Relaxed structures from a DFT study of gaseous SiMe3(NCO); name: (isocyanato)trimethylsilane

They can include metastable forms and fragments. An ion may have rearranged or come apart. Learned potentials proposed many of the starting structures.

The neutral form of SiMe3(NCO) (4 C, 9 H, 1 N, 1 O and 1 Si atoms, singlet), relaxed in ωB97X-D3(BJ):
16
pbc="F F F"
Si -0.021 -0.063 -0.012
C 0.563 -0.207 1.751
H 0.014 -1.005 2.277
H 1.637 -0.447 1.793
H 0.401 0.735 2.299
C 0.307 -1.63 -0.961
H -0.25 -2.474 -0.521
H 1.378 -1.884 -0.945
H -0.004 -1.527 -2.012
C -1.82 0.41 -0.09
H -2.445 -0.368 0.377
H -2.151 0.533 -1.133
H -2.004 1.357 0.441
O 2.038 3.17 -1.409
C 1.466 2.198 -1.082
N 0.893 1.201 -0.772

The cation of SiMe3(NCO) (4 C, 9 H, 1 N, 1 O and 1 Si atoms, charge +1, doublet), relaxed in ωB97X-D3(BJ):
16
pbc="F F F"
Si 0.282 -0.121 0.025
C 0.534 -0.265 1.835
H -0.102 -1.051 2.269
H 1.59 -0.552 1.995
H 0.36 0.687 2.357
C 0.224 -1.618 -1.033
H -0.411 -2.399 -0.589
H 1.256 -2.011 -1.097
H -0.117 -1.395 -2.054
C -1.822 0.491 -0.038
H -2.243 -0.408 0.432
H -1.962 0.608 -1.119
H -1.78 1.405 0.566
O 1.839 3.176 -1.675
C 1.405 2.225 -1.191
N 0.948 1.226 -0.682

The anion of SiMe3(NCO) (4 C, 9 H, 1 N, 1 O and 1 Si atoms, charge -1, doublet), relaxed in ωB97X-D3(BJ):
16
pbc="F F F"
Si -0.025 0.158 -0.094
C 0.317 -0.023 1.758
H -0.326 -0.791 2.223
H 1.371 -0.304 1.918
H 0.145 0.936 2.275
C 0.184 -1.567 -0.84
H -0.458 -2.314 -0.339
H 1.234 -1.889 -0.75
H -0.07 -1.554 -1.914
C -1.853 0.599 -0.262
H -2.501 -0.155 0.219
H -2.132 0.671 -1.326
H -2.054 1.579 0.202
O 3.094 1.988 -1.332
C 2.189 1.297 -0.877
N 0.885 1.368 -0.86
